Relaxed structures from a DFT study of Ni on Au's site at the intrinsic stacking fault on (111) in Au (Fm-3m)

They can include metastable forms and reference structures, such as a clean host or a free molecule. Learned potentials proposed many of the starting structures, and made any amorphous part.

A guest at one site (Au131Ni, net moment 0.8 μB), relaxed in r2SCAN:
132
Lattice="8.7494 -5.0515 0 0 10.1029 0 0 0 26.2413" pbc="T T T"
Au 5.834 -3.369 2.367
Au 1.458 -0.841 2.369
Au 4.374 -0.842 2.367
Au 7.293 -0.842 2.367
Au 0 1.684 2.369
Au 2.916 1.684 2.369
Au 5.832 1.683 2.367
Au 1.458 4.209 2.367
Au 4.373 4.209 2.367
Au 7.291 4.21 2.367
Au 0 6.737 2.367
Au 2.917 6.737 2.367
Au 5.834 -1.684 4.75
Au 7.291 0.842 4.749
Au 5.832 3.367 4.75
Au 1.458 5.895 4.75
Au 4.375 5.893 4.749
Au 7.293 -4.21 4.755
Au 2.916 -1.682 4.755
Au 1.458 0.842 4.759
Au 4.373 0.842 4.755
Au 0.001 3.366 4.755
Au 2.915 3.366 4.755
Au 0.001 8.421 4.755
Au 4.376 -2.527 7.132
Au 7.297 -2.529 7.144
Au 0.002 0.001 7.148
Au 2.914 0.001 7.148
Au 5.834 -0.001 7.132
Au 1.458 2.523 7.148
Au 4.369 2.522 7.144
Au 7.29 2.525 7.132
Au 0 5.053 7.132
Au 2.917 5.053 7.132
Au 5.832 5.051 7.132
Au 1.458 7.584 7.144
Au 4.388 -0.85 9.509
Au 7.303 -0.848 9.517
Au 5.822 1.676 9.517
Au 8.748 1.697 9.517
Au 1.458 4.225 9.509
Au 4.363 4.204 9.517
Au 7.277 4.202 9.509
Au 2.918 6.749 9.517
Au 5.844 6.728 9.517
Au 1.458 -0.808 9.558
Au 0.029 1.667 9.558
Au 2.887 1.667 9.558
Au 7.354 -4.217 11.896
Au 5.84 -1.688 11.896
Au 2.892 -1.626 11.896
Ni 1.458 0.842 11.891
Au 4.312 0.834 11.896
Au 7.291 0.842 11.895
Au 0.038 3.318 11.896
Au 2.878 3.318 11.896
Au 5.825 3.363 11.896
Au 1.458 5.902 11.896
Au 4.375 5.893 11.895
Au 0.024 8.477 11.896
Au 1.458 -0.808 14.247
Au 0.03 1.667 14.247
Au 2.887 1.667 14.247
Au 4.389 -0.85 14.3
Au 7.303 -0.848 14.288
Au 5.822 1.676 14.288
Au 8.748 1.697 14.288
Au 1.458 4.226 14.3
Au 4.363 4.204 14.288
Au 7.277 4.201 14.3
Au 2.918 6.748 14.288
Au 5.844 6.728 14.288
Au 7.295 -4.207 16.677
Au 2.912 -1.682 16.677
Au 5.834 -1.684 16.684
Au 1.458 0.842 16.67
Au 4.371 0.845 16.677
Au 7.291 0.842 16.681
Au -0.001 3.363 16.677
Au 2.917 3.363 16.677
Au 5.832 3.367 16.684
Au 1.458 5.895 16.684
Au 4.375 5.893 16.681
Au 0.004 8.421 16.677
Au 4.375 -2.526 19.066
Au 7.292 -2.526 19.065
Au 0.001 0 19.06
Au 2.916 0 19.06
Au 5.833 0 19.066
Au 1.458 2.525 19.06
Au 4.374 2.525 19.065
Au 7.291 2.525 19.066
Au 0 5.052 19.066
Au 2.917 5.052 19.066
Au 5.833 5.052 19.066
Au 1.458 7.578 19.065
Au 1.458 -0.842 21.448
Au 4.373 -0.841 21.449
Au 0 1.684 21.448
Au 2.916 1.684 21.448
Au 1.458 4.208 21.449
Au 7.293 4.21 21.449
Au 5.833 -3.368 21.451
Au 7.292 -0.842 21.451
Au 5.832 1.683 21.451
Au 4.374 4.209 21.451
Au 0 6.736 21.451
Au 2.917 6.736 21.451
Au 7.291 -4.21 23.837
Au 2.917 -1.684 23.837
Au 5.833 -1.684 23.835
Au 1.458 0.842 23.834
Au 4.374 0.842 23.837
Au 7.291 0.842 23.837
Au 0 3.368 23.837
Au 2.916 3.368 23.837
Au 5.833 3.368 23.835
Au 1.458 5.894 23.835
Au 4.375 5.893 23.837
Au 0 8.419 23.837
Au 4.375 -2.525 26.222
Au 7.291 -2.526 26.222
Au 0.001 0.001 26.223
Au 2.915 0.001 26.223
Au 5.833 0 26.222
Au 1.458 2.524 26.223
Au 4.374 2.526 26.222
Au 7.291 2.526 26.222
Au 0 5.051 26.222
Au 2.916 5.051 26.222
Au 5.833 5.051 26.222
Au 1.458 7.578 26.222

A guest at one site (Au131Ni, net moment 0.4 μB), relaxed in r2SCAN:
132
Lattice="8.7494 -5.0515 0 0 10.1029 0 0 0 26.2413" pbc="T T T"
Au 5.833 -3.368 2.369
Au 1.458 -0.84 2.376
Au 4.374 -0.84 2.376
Au 7.294 -0.844 2.371
Au 0.002 1.683 2.376
Au 2.916 1.684 2.381
Au 5.831 1.683 2.376
Au 1.46 4.209 2.376
Au 4.373 4.209 2.376
Au 7.288 4.208 2.371
Au 0 6.735 2.369
Au 2.916 6.739 2.371
Au 2.916 -1.672 4.769
Au 5.837 -1.686 4.753
Au 1.46 0.843 4.771
Au 4.373 0.843 4.771
Au 7.295 0.839 4.753
Au 0.01 3.362 4.769
Au 2.916 3.365 4.771
Au 5.822 3.362 4.769
Au 8.745 3.366 4.753
Au 1.459 5.898 4.753
Au 4.374 5.898 4.753
Au 7.287 5.891 4.753
Au 4.376 -2.509 7.14
Au 7.304 -2.535 7.14
Au 5.848 -0.009 7.126
Au 7.278 2.516 7.14
Au 0.015 5.045 7.14
Au 5.818 5.045 7.14
Au 8.734 5.043 7.126
Au 2.916 5.069 7.126
Au 1.457 7.593 7.14
Au 2.916 0.038 7.186
Au 1.491 2.507 7.186
Au 4.341 2.507 7.186
Au 5.833 -3.368 9.503
Au 1.488 -0.788 9.505
Au 4.345 -0.788 9.505
Au 7.292 -0.843 9.504
Au 0.061 1.683 9.505
Ni 2.916 1.684 9.498
Au 5.772 1.683 9.505
Au 1.489 4.157 9.505
Au 4.343 4.157 9.505
Au 7.29 4.209 9.504
Au 0 6.735 9.503
Au 2.916 6.737 9.504
Au 1.493 0.862 11.834
Au 4.34 0.862 11.834
Au 2.916 3.328 11.834
Au 7.305 -4.2 11.877
Au 5.818 -1.676 11.877
Au 8.733 -1.674 11.894
Au 7.277 0.851 11.877
Au 5.849 3.377 11.894
Au 1.457 5.877 11.877
Au 4.376 5.877 11.877
Au 0.015 8.427 11.877
Au 2.916 8.4 11.894
Au 5.833 -3.368 14.283
Au 1.457 -0.836 14.282
Au 4.376 -0.836 14.282
Au 7.29 -0.842 14.29
Au 0.005 1.68 14.282
Au 2.916 1.684 14.276
Au 5.828 1.68 14.282
Au 1.464 4.207 14.282
Au 4.369 4.207 14.282
Au 7.292 4.21 14.29
Au 0 6.735 14.283
Au 2.916 6.734 14.29
Au 7.291 -4.209 16.682
Au 2.916 -1.683 16.68
Au 5.833 -1.684 16.682
Au 1.459 0.842 16.679
Au 4.374 0.842 16.679
Au 7.292 0.842 16.682
Au 0 3.367 16.68
Au 2.916 3.367 16.679
Au 5.832 3.367 16.68
Au 1.458 5.894 16.682
Au 4.375 5.894 16.682
Au 0 8.419 16.682
Au 4.375 -2.525 19.068
Au 7.292 -2.526 19.068
Au 0.001 0 19.067
Au 2.916 0 19.066
Au 5.832 0 19.067
Au 1.458 2.526 19.066
Au 4.375 2.526 19.066
Au 7.291 2.525 19.068
Au 0.001 5.051 19.068
Au 2.916 5.051 19.067
Au 5.832 5.051 19.068
Au 1.458 7.578 19.068
Au 5.833 -3.368 21.455
Au 1.458 -0.841 21.454
Au 4.375 -0.841 21.454
Au 7.291 -0.842 21.453
Au 0.001 1.684 21.454
Au 2.916 1.684 21.453
Au 5.832 1.684 21.454
Au 1.459 4.209 21.454
Au 4.374 4.209 21.454
Au 7.291 4.209 21.453
Au 0 6.735 21.455
Au 2.916 6.735 21.453
Au 7.291 -4.21 23.84
Au 2.916 -1.683 23.84
Au 5.833 -1.683 23.84
Au 1.459 0.842 23.842
Au 4.374 0.842 23.842
Au 7.291 0.841 23.84
Au 0.001 3.367 23.84
Au 2.916 3.367 23.842
Au 5.832 3.367 23.84
Au 1.459 5.893 23.84
Au 4.374 5.893 23.84
Au 0 8.42 23.84
Au 4.375 -2.524 26.227
Au 7.292 -2.527 26.227
Au 0 0 26.228
Au 2.916 0.001 26.231
Au 5.833 0 26.228
Au 1.459 2.525 26.231
Au 4.374 2.525 26.231
Au 7.29 2.525 26.227
Au 0.001 5.051 26.227
Au 2.916 5.051 26.228
Au 5.832 5.051 26.227
Au 1.458 7.579 26.227

A guest at one site (Au131Ni, net moment 0.3 μB), relaxed in r2SCAN:
132
Lattice="8.7494 -5.0515 0 0 10.1029 0 0 0 26.2413" pbc="T T T"
Au 0 0 -0.001
Au 5.843 -3.374 2.388
Au 1.456 -0.841 2.39
Au 4.379 -0.845 2.371
Au 7.292 -0.837 2.371
Au 0 1.681 2.39
Au 2.906 1.678 2.388
Au 5.829 1.682 2.371
Au 1.458 4.214 2.371
Au 4.371 4.207 2.371
Au 7.293 4.211 2.39
Au 0 6.747 2.388
Au 2.921 6.733 2.371
Au 2.932 -1.693 4.745
Au 0 3.385 4.745
Au 5.818 3.359 4.745
Au 7.325 -4.229 4.805
Au 5.848 -1.69 4.76
Au 1.425 0.823 4.805
Au 4.362 0.832 4.76
Au 7.289 0.858 4.76
Au 2.902 3.361 4.76
Au 1.46 5.909 4.76
Au 4.388 5.884 4.76
Au 0 8.458 4.805
Au 7.322 -2.578 7.124
Au 4.375 -2.526 7.123
Ni 0 0 7.124
Au 2.856 0 7.124
Au 5.833 0 7.123
Au 1.428 2.473 7.124
Au 4.374 2.526 7.123
Au 7.321 2.579 7.124
Au 0 5.052 7.123
Au 2.916 5.051 7.123
Au 5.894 5.051 7.124
Au 1.428 7.63 7.124
Au 1.424 -0.822 9.443
Au 0 1.645 9.443
Au 7.325 4.229 9.443
Au 5.818 -3.359 9.502
Au 7.29 -0.858 9.486
Au 4.362 -0.833 9.486
Au 2.931 1.692 9.502
Au 5.847 1.69 9.486
Au 1.46 4.194 9.486
Au 4.388 4.219 9.486
Au 0 6.718 9.502
Au 2.902 6.742 9.486
Au 7.293 -4.211 11.869
Au 2.907 -1.678 11.868
Au 5.829 -1.682 11.885
Au 1.456 0.841 11.869
Au 4.378 0.844 11.885
Au 7.291 0.838 11.885
Au 0 3.357 11.868
Au 2.92 3.369 11.885
Au 5.842 3.373 11.868
Au 1.458 5.889 11.885
Au 4.371 5.896 11.885
Au 0 8.421 11.869
Au 5.834 -3.368 14.29
Au 1.457 -0.841 14.285
Au 4.374 -0.843 14.289
Au 7.292 -0.842 14.289
Au 0 1.683 14.285
Au 2.915 1.683 14.29
Au 5.832 1.685 14.289
Au 1.457 4.209 14.289
Au 4.376 4.209 14.289
Au 7.292 4.21 14.285
Au 0 6.736 14.29
Au 2.917 6.736 14.289
Au 7.292 -4.21 16.684
Au 2.916 -1.683 16.684
Au 5.834 -1.684 16.687
Au 1.458 0.842 16.684
Au 4.374 0.841 16.687
Au 7.291 0.843 16.687
Au 0 3.367 16.684
Au 2.916 3.368 16.687
Au 5.834 3.368 16.684
Au 1.459 5.894 16.687
Au 4.375 5.893 16.687
Au 0 8.42 16.684
Au 4.375 -2.526 19.071
Au 7.292 -2.526 19.072
Au 0 0 19.071
Au 2.916 0 19.072
Au 5.833 0 19.073
Au 1.458 2.525 19.072
Au 4.375 2.526 19.071
Au 7.291 2.527 19.072
Au 0 5.052 19.071
Au 2.916 5.051 19.073
Au 5.834 5.051 19.072
Au 1.458 7.578 19.072
Au 5.834 -3.368 21.459
Au 1.457 -0.841 21.46
Au 4.374 -0.842 21.458
Au 7.292 -0.842 21.458
Au 0 1.683 21.46
Au 2.916 1.683 21.459
Au 5.833 1.684 21.458
Au 1.458 4.21 21.458
Au 4.375 4.209 21.458
Au 7.292 4.21 21.46
Au 0 6.736 21.459
Au 2.917 6.736 21.458
Au 7.292 -4.21 23.849
Au 2.916 -1.684 23.846
Au 5.834 -1.684 23.845
Au 1.457 0.841 23.849
Au 4.374 0.841 23.845
Au 7.291 0.843 23.845
Au 0 3.367 23.846
Au 2.915 3.367 23.845
Au 5.833 3.368 23.846
Au 1.458 5.895 23.845
Au 4.376 5.893 23.845
Au 0 8.42 23.849
Au 4.378 -2.527 26.231
Au 7.293 -2.527 26.236
Au 2.915 -0.001 26.236
Au 5.833 0 26.228
Au 1.457 2.525 26.236
Au 4.372 2.524 26.231
Au 7.291 2.527 26.236
Au 0 5.055 26.231
Au 2.916 5.051 26.228
Au 5.834 5.051 26.236
Au 1.458 7.579 26.236

A guest at one site (Au131Ni, net moment 0.3 μB), relaxed in r2SCAN:
132
Lattice="8.7494 -5.0515 0 0 10.1029 0 0 0 26.2413" pbc="T T T"
Au 2.916 0.039 0.042
Au 1.492 2.506 0.042
Au 4.341 2.506 0.042
Au 5.833 -3.368 2.361
Au 1.489 -0.789 2.361
Au 4.344 -0.789 2.361
Au 7.291 -0.842 2.361
Au 0.061 1.684 2.361
Ni 2.916 1.684 2.361
Au 5.772 1.684 2.361
Au 1.489 4.157 2.361
Au 4.344 4.157 2.361
Au 7.291 4.21 2.361
Au 0 6.735 2.361
Au 2.916 6.735 2.361
Au 7.304 -4.2 4.725
Au 5.818 -1.677 4.725
Au 8.734 -1.675 4.739
Au 1.492 0.861 4.679
Au 4.341 0.861 4.679
Au 7.278 0.851 4.725
Au 2.916 3.329 4.679
Au 5.848 3.376 4.739
Au 1.457 5.877 4.725
Au 4.376 5.877 4.725
Au 0.015 8.426 4.725
Au 2.916 8.402 4.739
Au 7.287 -2.523 7.113
Au 0.01 0.006 7.097
Au 2.916 0.002 7.095
Au 5.822 0.006 7.097
Au 8.745 0.002 7.113
Au 1.46 2.524 7.095
Au 4.373 2.524 7.095
Au 7.295 2.528 7.113
Au 2.916 5.039 7.097
Au 5.837 5.053 7.113
Au 1.459 7.573 7.113
Au 4.374 7.573 7.113
Au 5.833 -3.368 9.496
Au 1.46 -0.841 9.489
Au 4.373 -0.841 9.489
Au 7.288 -0.84 9.493
Au 0.002 1.684 9.489
Au 2.916 1.684 9.485
Au 5.831 1.684 9.489
Au 1.459 4.208 9.489
Au 4.374 4.208 9.489
Au 7.294 4.211 9.493
Au 0 6.735 9.496
Au 2.916 6.732 9.493
Au 7.292 -4.209 11.889
Au 2.916 -1.683 11.888
Au 5.832 -1.683 11.889
Au 1.459 0.842 11.886
Au 4.374 0.842 11.886
Au 7.29 0.842 11.889
Au 0 3.367 11.888
Au 2.916 3.367 11.886
Au 5.833 3.367 11.888
Au 1.458 5.893 11.889
Au 4.375 5.893 11.889
Au 0.001 8.42 11.889
Au 5.833 -3.368 14.3
Au 1.458 -0.841 14.299
Au 4.375 -0.841 14.299
Au 7.291 -0.842 14.299
Au 0.001 1.684 14.299
Au 2.916 1.684 14.298
Au 5.832 1.684 14.299
Au 1.459 4.209 14.299
Au 4.374 4.209 14.299
Au 7.291 4.209 14.299
Au 0 6.735 14.3
Au 2.916 6.735 14.299
Au 7.292 -4.21 16.696
Au 2.916 -1.683 16.696
Au 5.833 -1.683 16.696
Au 1.459 0.842 16.697
Au 4.374 0.842 16.697
Au 7.291 0.841 16.696
Au 0.001 3.367 16.696
Au 2.916 3.367 16.697
Au 5.832 3.367 16.696
Au 1.459 5.893 16.696
Au 4.374 5.893 16.696
Au 0 8.42 16.696
Au 4.375 -2.524 19.082
Au 7.292 -2.527 19.082
Au 0 0 19.083
Au 2.916 0.001 19.086
Au 5.833 0 19.083
Au 1.459 2.525 19.086
Au 4.374 2.525 19.086
Au 7.29 2.525 19.082
Au 0.001 5.051 19.082
Au 2.916 5.051 19.083
Au 5.832 5.051 19.082
Au 1.458 7.579 19.082
Au 5.833 -3.368 21.465
Au 1.458 -0.84 21.472
Au 4.374 -0.84 21.472
Au 7.294 -0.844 21.467
Au 0.002 1.683 21.472
Au 2.916 1.684 21.476
Au 5.831 1.683 21.472
Au 1.46 4.209 21.472
Au 4.373 4.209 21.472
Au 7.288 4.208 21.467
Au 0 6.735 21.465
Au 2.916 6.739 21.467
Au 5.837 -1.686 23.849
Au 7.295 0.839 23.849
Au 8.745 3.366 23.849
Au 1.459 5.898 23.849
Au 4.374 5.898 23.849
Au 7.287 5.891 23.849
Au 2.916 -1.672 23.865
Au 1.46 0.843 23.867
Au 4.373 0.843 23.867
Au 0.01 3.362 23.865
Au 2.916 3.365 23.867
Au 5.822 3.362 23.865
Au 4.376 -2.51 26.237
Au 7.304 -2.535 26.237
Au 5.848 -0.009 26.223
Au 7.278 2.516 26.237
Au 0.015 5.045 26.237
Au 5.818 5.045 26.237
Au 8.734 5.043 26.223
Au 2.916 5.069 26.223
Au 1.457 7.593 26.237

A guest at one site (Au131Ni, net moment 0.3 μB), relaxed in r2SCAN:
132
Lattice="8.7494 -5.0515 0 0 10.1029 0 0 0 26.2413" pbc="T T T"
Au 7.29 -0.858 2.343
Au 1.425 -0.823 2.298
Au 4.362 -0.833 2.343
Au 0 1.645 2.298
Au 5.848 1.69 2.343
Au 1.46 4.194 2.343
Au 4.388 4.219 2.343
Au 7.325 4.229 2.298
Au 2.902 6.742 2.343
Au 5.818 -3.359 2.357
Au 2.932 1.693 2.357
Au 0 6.718 2.357
Au 7.293 -4.211 4.713
Au 2.906 -1.678 4.715
Au 5.829 -1.682 4.731
Au 1.456 0.841 4.713
Au 4.379 0.844 4.731
Au 7.291 0.837 4.731
Au 0 3.356 4.715
Au 2.921 3.37 4.731
Au 5.843 3.374 4.715
Au 1.458 5.889 4.731
Au 4.371 5.896 4.731
Au 0 8.422 4.713
Au 4.372 -2.524 7.113
Au 7.291 -2.527 7.108
Au 0 0 7.104
Au 2.915 0.001 7.108
Au 5.833 0 7.115
Au 1.458 2.524 7.108
Au 4.378 2.527 7.113
Au 7.292 2.527 7.108
Au 0 5.048 7.113
Au 2.916 5.051 7.115
Au 5.835 5.052 7.108
Au 1.457 7.578 7.108
Au 5.833 -3.368 9.496
Au 1.457 -0.841 9.494
Au 4.374 -0.841 9.498
Au 7.291 -0.843 9.498
Au 0 1.683 9.494
Au 2.916 1.684 9.496
Au 5.834 1.684 9.498
Au 1.458 4.208 9.498
Au 4.376 4.21 9.498
Au 7.292 4.21 9.494
Au 0 6.736 9.496
Au 2.915 6.736 9.498
Au 7.292 -4.21 11.893
Au 2.916 -1.684 11.894
Au 5.833 -1.684 11.894
Au 1.457 0.841 11.893
Au 4.374 0.842 11.894
Au 7.292 0.842 11.894
Au 0 3.367 11.894
Au 2.917 3.367 11.894
Au 5.833 3.368 11.894
Au 1.458 5.894 11.894
Au 4.375 5.894 11.894
Au 0 8.42 11.893
Au 5.833 -3.368 14.305
Au 1.457 -0.841 14.305
Au 4.374 -0.842 14.304
Au 7.292 -0.842 14.304
Au 0 1.683 14.305
Au 2.916 1.684 14.305
Au 5.833 1.684 14.304
Au 1.458 4.209 14.304
Au 4.375 4.209 14.304
Au 7.292 4.21 14.305
Au 0 6.736 14.305
Au 2.917 6.736 14.304
Au 7.292 -4.21 16.704
Au 2.916 -1.684 16.702
Au 5.834 -1.684 16.701
Au 1.457 0.841 16.704
Au 4.374 0.841 16.701
Au 7.291 0.843 16.701
Au 0 3.367 16.702
Au 2.915 3.367 16.701
Au 5.833 3.368 16.702
Au 1.458 5.895 16.701
Au 4.376 5.893 16.701
Au 0 8.42 16.704
Au 4.378 -2.527 19.086
Au 7.292 -2.527 19.091
Au 0 0 19.095
Au 2.915 -0.001 19.091
Au 5.833 0 19.083
Au 1.457 2.525 19.091
Au 4.372 2.524 19.086
Au 7.291 2.527 19.091
Au 0 5.055 19.086
Au 2.916 5.051 19.083
Au 5.835 5.051 19.091
Au 1.458 7.579 19.091
Au 5.843 -3.374 21.483
Au 1.456 -0.841 21.485
Au 4.379 -0.844 21.467
Au 7.291 -0.837 21.467
Au 0 1.681 21.485
Au 2.906 1.678 21.483
Au 5.829 1.682 21.467
Au 1.458 4.214 21.467
Au 4.371 4.207 21.467
Au 7.293 4.211 21.485
Au 0 6.747 21.483
Au 2.921 6.733 21.467
Au 2.932 -1.693 23.841
Au 0 3.385 23.841
Au 5.818 3.359 23.841
Au 7.325 -4.229 23.901
Au 5.848 -1.69 23.855
Au 1.425 0.823 23.901
Au 4.362 0.833 23.855
Au 7.29 0.858 23.855
Au 2.902 3.361 23.855
Au 1.46 5.909 23.855
Au 4.388 5.884 23.855
Au 0 8.458 23.901
Au 7.322 -2.579 26.22
Au 4.375 -2.526 26.22
Ni 0 0 26.22
Au 2.856 0 26.22
Au 5.833 0 26.22
Au 1.428 2.473 26.22
Au 4.375 2.526 26.22
Au 7.322 2.579 26.22
Au 0 5.051 26.22
Au 2.916 5.051 26.22
Au 5.894 5.051 26.22
Au 1.428 7.63 26.22
